Computed properties of Sr2Zn2Sb2O (P63/mmc)

The starting structure is a guess, made by putting other elements into another crystal's structure, and relaxing or resizing it with learned potentials.

How was it computed?
Structure relaxed by r2SCAN in our DFT code. Also run on that structure: the hybrid HSE06 (VASP).

Computing times, on virtual CPUs of a shared AMD EPYC server
Method | k-points | One run
r2SCAN (our DFT code) | 7×7×1 | 34 s on 1 CPU
r2SCAN+D3(BJ)-ATM (our DFT code) | 7×7×1 | 23 s on 1 CPU
mTASK (VASP) | 7×7×1 | not given
HSE12s (VASP) | 4×4×1 | not given
HSE06 (VASP) | 4×4×1 | not given
One run is the wall time to compute the 14-atom cell from scratch, at fixed geometry with those k-points, plus any analysis of its bands, orbitals and charges, which differs between methods.

Spin-orbit coupling is left out of the properties listed below, though the crystal holds Sb. For the thermal conductivity, force constants were fitted to randomly displaced supercells, with k-meshes of their own, for the phonons' Boltzmann equation with three-phonon, four-phonon and isotope scattering. The crystal is perfect, ordered and at its 0 K volume, and conduction and scattering by electrons are left out. With r2SCAN or PBEsol, half of about 90 measured crystals came within a fifth and nine in ten within a factor of 2, not counting the softest and most anharmonic, for which no value is given. Heat that tunnels between modes is added, by Wigner's formula. A random alloy can conduct several times less than an ordered one, and tens of times less if its masses differ widely. A learned potential lacks long-range dipole forces, and is typically 10 to 25% from DFT.

Where are the atoms?
The crystal is hexagonal (P63/mmc). Its primitive cell in POSCAR format:
Sr2Zn2Sb2O
1.0
4.458 0 0
-2.229 3.8608 0
0 0 19.6746
O Zn Sr Sb
2 4 4 4
Direct
0.3333 0.6667 0.25
0.6667 0.3333 0.75
0.3333 0.6667 0.1478
0.6667 0.3333 0.8522
0.6667 0.3333 0.6478
0.3333 0.6667 0.3522
0 0 0
0 0 0.5
0 0 0.25
0 0 0.75
0.3333 0.6667 0.6098
0.6667 0.3333 0.3902
0.6667 0.3333 0.1098
0.3333 0.6667 0.8902

What does the calculation predict?
Method | Band gap (eV) | Formation energy (eV/atom) | Volume per atom (Å³) | Mean lattice thermal conductivity at 300 K (W/(m K))
r2SCAN | 0.92 | −1.310 | 24.19 | 3.73
HSE06 | 1.15 | n/a | n/a | n/a

In r2SCAN the gap is indirect; the valence edge is mainly Sb p. mTASK in the program VASP disagrees on the band gap, giving 1.55 eV. PBEsol in our DFT code disagrees on the band gap, giving 0.53 eV.

What is known of its stability?
At 0 K, r2SCAN finds no imaginary vibration at the zone centre.